Relaxed surfaces of GeGa2S2 (P-3m1)

Miller indices refer to the conventional cell with roughly a = 3.7 Å, c = 18.8 Å. A slab's termination, or an adsorbate's site, needn't be the most stable one. Unless it was free, the lattice is the bulk crystal's, which may come from another functional.

A (0001) slab (4 Ga, 2 Ge and 4 S atoms), relaxed in r2SCAN+D4 with the first 2 atoms held:
10
Lattice="3.6921 0 0 -1.846 3.1974 0 0 0 29.3686" pbc="T T F"
S 0 2.132 14.59
Ga 1.846 1.066 15.598
S 0 2.132 6.967
Ga 0 0 7.983
Ga 0 0 10.414
S 1.846 1.066 11.427
Ge 1.846 1.066 18.015
Ge 0 2.132 18.971
Ga 0 2.132 21.388
S 1.846 1.066 22.4

A (10-10) slab (32 Ga, 16 Ge and 32 S atoms), relaxed in r2SCAN+D4:
80
Lattice="7.3841 0 0 0 18.5929 0 0 0 26.7297" pbc="T T F"
Ga 0 9.852 7.106
Ge 1.844 0.171 7.424
Ge 5.54 0.171 7.424
S 1.795 7.902 8.02
S 5.589 7.902 8.02
S 1.85 14.543 8.142
S 5.534 14.543 8.142
Ga 3.692 8.987 8.201
Ga 1.847 2.361 8.435
Ga 5.537 2.361 8.435
Ge 0 17.921 8.901
Ge 3.692 17.934 8.901
S 0 3.71 9.06
S 3.692 3.71 9.06
S 3.692 11.042 9.142
Ga 0 15.423 9.056
Ga 3.692 15.443 9.05
S 0 11.443 9.257
Ga 1.75 8.145 10.359
Ga 5.634 8.145 10.359
Ga 1.724 10.545 10.447
Ga 5.66 10.545 10.447
Ge 0 0.406 11.123
Ge 3.692 0.407 11.128
S 0 6.903 11.231
S 3.692 7.062 11.175
Ga 0 2.841 11.259
Ga 3.692 2.84 11.257
S 0 14.633 11.346
S 3.692 14.635 11.337
S 1.848 3.879 12.229
S 5.536 3.879 12.229
Ga 1.846 15.605 12.317
Ga 5.538 15.605 12.317
Ge 1.845 18.032 12.274
Ge 5.539 18.032 12.274
S 1.863 11.639 12.478
S 5.522 11.639 12.478
Ga 0 8.045 13.303
Ga 3.692 8.069 13.284
Ga 0 10.548 13.427
Ga 3.692 10.524 13.446
S 1.863 6.954 14.252
S 5.522 6.954 14.252
Ga 1.846 2.988 14.413
Ga 5.538 2.988 14.413
Ge 1.845 0.561 14.456
Ge 5.539 0.561 14.456
S 1.848 14.714 14.501
S 5.536 14.714 14.501
S 0 3.96 15.384
S 3.692 3.958 15.392
S 0 11.69 15.498
Ga 0 15.752 15.471
Ga 3.692 15.753 15.472
S 3.692 11.531 15.554
Ge 0 18.186 15.606
Ge 3.692 18.186 15.602
Ga 1.724 8.048 16.283
Ga 5.66 8.048 16.283
Ga 1.75 10.448 16.371
Ga 5.634 10.448 16.371
S 0 7.149 17.472
S 3.692 7.551 17.587
Ga 0 3.17 17.674
Ga 3.692 3.15 17.68
S 0 14.883 17.67
S 3.692 14.883 17.67
Ge 0 0.672 17.829
Ge 3.692 0.659 17.829
Ga 1.847 16.232 18.295
Ga 5.537 16.232 18.295
Ga 3.692 9.606 18.529
S 1.85 4.05 18.588
S 5.534 4.05 18.588
S 1.795 10.691 18.71
S 5.589 10.691 18.71
Ge 1.844 18.422 19.306
Ge 5.54 18.422 19.306
Ga 0 8.741 19.624

A (10-10) slab (32 Ga, 16 Ge and 32 S atoms), relaxed in r2SCAN+D4:
80
Lattice="7.3841 0 0 0 18.5929 0 0 0 26.7297" pbc="T T F"
Ga 0 9.955 7.115
Ge 1.843 0.144 7.207
Ge 5.541 0.144 7.207
S 1.795 7.998 7.997
S 5.589 7.998 7.997
Ga 3.692 9.08 8.198
S 1.85 14.547 8.167
S 5.534 14.547 8.167
Ga 1.846 2.306 8.332
Ga 5.538 2.306 8.332
Ge 0 17.931 8.859
Ge 3.692 17.944 8.857
S 0 3.647 9.004
S 3.692 3.648 9.002
Ga 0 15.433 9.078
Ga 3.692 15.452 9.072
S 3.692 11.116 9.178
S 0 11.507 9.296
Ga 1.75 8.193 10.341
Ga 5.634 8.193 10.341
Ga 1.725 10.593 10.473
Ga 5.66 10.593 10.473
Ge 0 0.375 11.064
Ge 3.692 0.378 11.064
S 3.692 7.094 11.138
Ga 0 2.809 11.213
Ga 3.692 2.811 11.211
S 0 6.935 11.19
S 0 14.651 11.371
S 3.692 14.651 11.362
S 1.848 3.856 12.183
S 5.537 3.856 12.183
Ge 1.847 18.04 12.298
Ge 5.537 18.04 12.298
Ga 1.847 15.617 12.355
Ga 5.537 15.617 12.355
S 1.862 11.657 12.52
S 5.522 11.657 12.52
Ga 0 8.044 13.28
Ga 3.692 8.069 13.262
Ga 0 10.549 13.449
Ga 3.692 10.524 13.468
S 1.862 6.936 14.21
S 5.522 6.936 14.21
Ge 1.847 0.553 14.431
Ge 5.537 0.553 14.431
Ga 1.847 2.976 14.375
Ga 5.537 2.976 14.375
S 1.848 14.737 14.546
S 5.537 14.737 14.546
S 0 3.942 15.359
S 3.692 3.942 15.368
S 0 11.658 15.54
Ga 0 15.784 15.516
Ga 3.692 15.782 15.519
S 3.692 11.499 15.592
Ge 0 18.218 15.666
Ge 3.692 18.215 15.665
Ga 1.725 8 16.257
Ga 5.66 8 16.257
Ga 1.75 10.4 16.389
Ga 5.634 10.4 16.389
S 0 7.086 17.434
S 3.692 7.476 17.551
Ga 3.692 3.141 17.658
Ga 0 3.16 17.651
S 0 14.946 17.726
S 3.692 14.945 17.728
Ge 3.692 0.649 17.873
Ge 0 0.661 17.871
Ga 1.846 16.287 18.397
Ga 5.538 16.287 18.397
Ga 3.692 9.513 18.531
S 1.85 4.046 18.563
S 5.534 4.046 18.563
S 1.795 10.595 18.732
S 5.589 10.595 18.732
Ge 1.843 18.449 19.523
Ge 5.541 18.449 19.523
Ga 0 8.638 19.614

A (10-18) slab (24 Ga, 12 Ge and 24 S atoms), relaxed in r2SCAN+D4 with the first 38 atoms held:
60
Lattice="3.6921 0 0 0 31.6228 0 0 0 30.2826" pbc="T T F"
S 1.846 19.398 12.086
Ga 0 2.332 12.172
Ge 1.846 6.339 12.247
Ga 0 20.856 12.278
Ge 0 7.765 12.396
Ga 1.846 24.872 12.365
Ga 1.846 11.772 12.471
S 0 0.015 12.61
S 0 26.329 12.557
S 0 11.503 13.913
S 0 16.812 13.966
Ge 0 3.753 14.127
Ga 1.846 31.369 14.052
Ga 1.846 18.27 14.158
Ga 0 22.285 14.244
Ge 1.846 5.179 14.276
Ga 0 9.186 14.351
S 1.846 23.743 14.437
S 1.846 29.052 14.49
S 1.846 8.917 15.793
S 1.846 14.226 15.846
Ga 0 28.782 15.932
Ge 1.846 1.167 16.007
Ga 0 15.683 16.038
Ga 1.846 19.699 16.124
Ge 0 2.592 16.156
Ga 1.846 6.6 16.231
S 0 21.156 16.317
S 0 26.465 16.37
S 0 6.33 17.673
S 0 11.639 17.726
Ga 1.846 26.196 17.812
Ga 1.846 13.097 17.918
Ge 0 30.203 17.887
Ge 1.846 0.006 18.036
Ga 0 17.112 18.004
Ga 0 4.013 18.11
S 1.846 18.57 18.197
S 1.846 8.036 7.27
S 1.846 24.485 8.397
Ga 0 7.772 8.506
S 0 5.329 8.962
Ga 0 25.844 8.998
Ge 1.846 11.057 10.077
S 0 21.899 10.191
Ga 1.846 4.937 10.275
Ge 0 9.354 10.486
Ga 1.846 23.331 10.472
Ga 0 27.734 10.609
S 1.846 28.977 10.558
S 1.846 2.608 10.759
S 1.846 3.732 19.522
Ga 1.846 14.892 19.567
Ge 0 28.613 19.789
Ga 1.846 1.401 20.013
S 0 16.19 20.218
Ge 1.846 26.906 20.21
S 0 1.01 21.325
Ga 0 30.181 21.779
S 1.846 29.924 23.016

A (10-18) slab (24 Ga, 12 Ge and 24 S atoms), relaxed in r2SCAN+D4 with the first 38 atoms held:
60
Lattice="3.6921 0 0 0 31.6228 0 0 0 30.2826" pbc="T T F"
S 1.846 19.398 12.086
Ga 0 2.332 12.172
Ge 1.846 6.339 12.247
Ga 0 20.856 12.278
Ge 0 7.765 12.396
Ga 1.846 24.872 12.365
Ga 1.846 11.772 12.471
S 0 0.015 12.61
S 0 26.329 12.557
S 0 11.503 13.913
S 0 16.812 13.966
Ge 0 3.753 14.127
Ga 1.846 31.369 14.052
Ga 1.846 18.27 14.158
Ga 0 22.285 14.244
Ge 1.846 5.179 14.276
Ga 0 9.186 14.351
S 1.846 23.743 14.437
S 1.846 29.052 14.49
S 1.846 8.917 15.793
S 1.846 14.226 15.846
Ga 0 28.782 15.932
Ge 1.846 1.167 16.007
Ga 0 15.683 16.038
Ga 1.846 19.699 16.124
Ge 0 2.592 16.156
Ga 1.846 6.6 16.231
S 0 21.156 16.317
S 0 26.465 16.37
S 0 6.33 17.673
S 0 11.639 17.726
Ga 1.846 26.196 17.812
Ga 1.846 13.097 17.918
Ge 0 30.203 17.887
Ge 1.846 0.006 18.036
Ga 0 17.112 18.004
Ga 0 4.013 18.11
S 1.846 18.57 18.197
S 1.846 8.009 7.211
Ga 0 7.737 8.446
S 1.846 24.486 8.397
S 0 5.312 8.949
Ga 0 25.848 8.996
Ge 1.846 11.112 10.04
S 0 21.9 10.192
Ga 1.846 4.937 10.271
Ge 0 9.276 10.449
Ga 1.846 23.333 10.471
Ga 0 27.736 10.608
S 1.846 28.979 10.563
S 1.846 2.609 10.758
S 1.846 3.731 19.524
Ga 1.846 14.892 19.565
Ge 0 28.692 19.828
Ga 1.846 1.401 20.016
S 0 16.19 20.218
Ge 1.846 26.854 20.244
S 0 1.026 21.337
Ga 0 30.22 21.841
S 1.846 29.95 23.076

A (01-14) slab (20 Ga, 10 Ge and 20 S atoms), relaxed in r2SCAN+D4 with the first 25 atoms held:
50
Lattice="3.6921 0 0 0 22.5671 0 0 0 30.0156" pbc="T T F"
Ga 1.846 6.614 12.239
Ga 0 15.909 12.313
Ge 1.846 2.625 12.395
S 0 8.049 12.545
S 0 11.864 12.508
S 0 17.951 13.495
S 0 21.767 13.458
Ge 1.846 4.623 13.608
Ga 0 13.906 13.691
Ga 1.846 0.634 13.765
Ga 0 8.426 14.873
Ga 1.846 17.721 14.947
Ge 0 4.437 15.03
S 1.846 13.676 15.143
S 1.846 9.861 15.18
S 1.846 1.012 16.093
S 1.846 19.764 16.13
Ge 0 6.435 16.243
Ga 1.846 15.718 16.325
Ga 0 2.446 16.399
Ga 1.846 10.238 17.507
Ga 0 19.533 17.582
Ge 1.846 6.25 17.664
S 0 11.673 17.814
S 0 15.488 17.777
S 0 4.285 7.384
Ga 1.846 2.778 7.53
Ge 1.846 0.344 7.732
S 0 14.314 8.186
Ga 1.846 14.32 9.431
Ge 0 0.605 9.561
Ga 0 4.79 9.68
S 1.846 6.231 9.932
S 1.846 19.98 10.778
Ge 0 2.662 10.859
S 1.846 16.187 10.922
Ga 0 21.207 11.13
Ga 1.846 12.575 11.202
S 0 2.759 18.715
S 0 21.592 18.745
Ga 1.846 4.19 18.94
Ge 1.846 8.283 19.026
Ga 0 17.509 18.952
Ga 1.846 20.851 20.039
S 1.846 17.218 20.347
Ge 0 8.652 20.84
Ga 0 6.228 21.095
S 1.846 4.72 21.22
Ga 1.846 19.099 21.81
S 0 19.137 23.056
